Relaxed structures: I4/mmm In(110) on I4/mcm Mo5Si3(110)

3 cells of In(110) on 1 of Mo5Si3(110), with [001] along [001]; the film is strained by +3.6% and −2.9% in the plane and −0.7% along its normal. The learned potential PET-MAD placed the film on the substrate, for up to three pairs of terminations. DFT then relaxed up to 6 Å on each side of the interface, with the rest of the substrate held and the rest of the film rigid, and the same atoms of each slab alone.

The strained slab of I4/mmm In(110) alone (In15), relaxed in r2SCAN+rVV10:
15
Lattice="4.892 0 0 2.446 6.8119 0 0 0 22.4" pbc="T T F"
In 2.711 1.156 6.557
In 5.157 3.427 6.557
In 2.711 5.698 6.557
In 5.158 1.155 8.894
In 2.712 3.425 8.894
In 5.158 5.696 8.894
In 2.714 1.156 11.2
In 5.16 3.427 11.2
In 2.714 5.697 11.2
In 5.159 1.15 13.506
In 2.713 3.421 13.506
In 5.159 5.692 13.506
In 2.712 1.153 15.843
In 5.158 3.424 15.843
In 2.712 5.695 15.843

The interface (In15Mo20Si12), relaxed in r2SCAN+rVV10:
47
Lattice="4.892 0 0 2.446 6.8119 0 0 0 38.4" pbc="T T F"
Si 3.665 0 7.132
Si 4.901 3.402 8.018
Mo 2.473 2.051 8.081
Mo 2.422 4.764 8.084
Mo 4.992 1.019 8.995
Mo 4.795 5.789 9.001
Si 2.474 1.111 10.392
Mo 3.679 3.398 10.383
Mo 6.105 3.414 10.388
Si 2.417 5.704 10.393
Mo 4.891 1.002 11.733
Mo 4.893 5.812 11.734
Si 4.892 3.406 12.65
Mo 2.446 2.048 12.775
Mo 2.446 4.764 12.775
Si 1.223 0 13.777
Si 3.669 0 13.777
Mo 4.892 2.048 14.779
Mo 4.892 4.764 14.779
Si 2.452 3.409 14.901
Mo 2.447 1.003 15.836
Mo 2.443 5.82 15.84
Si 4.909 1.132 17.195
Mo 3.656 3.396 17.177
Mo 6.115 3.409 17.16
Si 4.87 5.688 17.159
Mo 2.479 1.01 18.52
Mo 2.403 5.779 18.519
Si 2.421 3.395 19.498
Mo 4.874 4.725 19.471
Mo 4.908 2.063 19.555
Si 3.688 6.754 20.46
In 6.175 6.413 21.438
In 4.133 3.802 22.028
In 1.754 2.065 22.064
In 2.501 5.088 24.164
In 2.558 0.255 24.335
In 5.003 2.612 24.609
In 4.971 0.343 26.661
In 2.525 2.614 26.661
In 4.971 4.885 26.661
In 2.524 0.338 28.967
In 4.97 2.608 28.967
In 2.524 4.879 28.967
In 4.969 0.34 31.304
In 2.523 2.611 31.304
In 4.969 4.882 31.304

The interface (In15Mo20Si12), relaxed in r2SCAN+rVV10:
47
Lattice="4.892 0 0 2.446 6.8119 0 0 0 38.4" pbc="T T F"
Si 4.895 3.407 7.323
Mo 2.447 2.183 7.528
Mo 2.45 4.646 7.529
Mo 4.895 1.058 8.387
Mo 4.895 5.76 8.387
Si 2.443 1.102 9.739
Mo 3.682 3.406 9.735
Mo 6.102 3.409 9.734
Si 2.446 5.714 9.74
Mo 4.893 1.009 11.073
Mo 4.894 5.806 11.072
Si 4.891 3.407 12.025
Mo 2.447 2.051 12.115
Mo 2.448 4.763 12.116
Si 1.223 0 13.122
Si 3.669 0 13.122
Mo 4.892 2.048 14.124
Mo 4.892 4.764 14.124
Si 2.446 3.406 14.249
Mo 2.449 0.996 15.161
Mo 2.453 5.819 15.16
Si 4.903 1.132 16.523
Mo 1.231 3.413 16.51
Mo 3.666 3.403 16.532
Si 4.89 5.686 16.521
Mo 2.45 1.043 17.857
Mo 2.447 5.777 17.855
Mo 4.91 2.068 18.901
Si 2.409 3.411 18.854
Mo 4.901 4.755 18.896
Si 3.689 0.038 19.883
Si 3.688 6.781 19.877
In 3.815 3.449 21.358
In 1.35 1.649 21.934
In 6.242 5.273 22.009
In 3.75 1.16 23.99
In 3.756 5.762 24.046
In 1.272 3.427 24.414
In 1.278 1.157 26.485
In 3.724 3.428 26.485
In 6.17 5.698 26.485
In 3.723 1.151 28.791
In 1.277 3.422 28.791
In 3.723 5.692 28.791
In 1.276 1.154 31.128
In 3.722 3.425 31.128
In 6.168 5.695 31.128
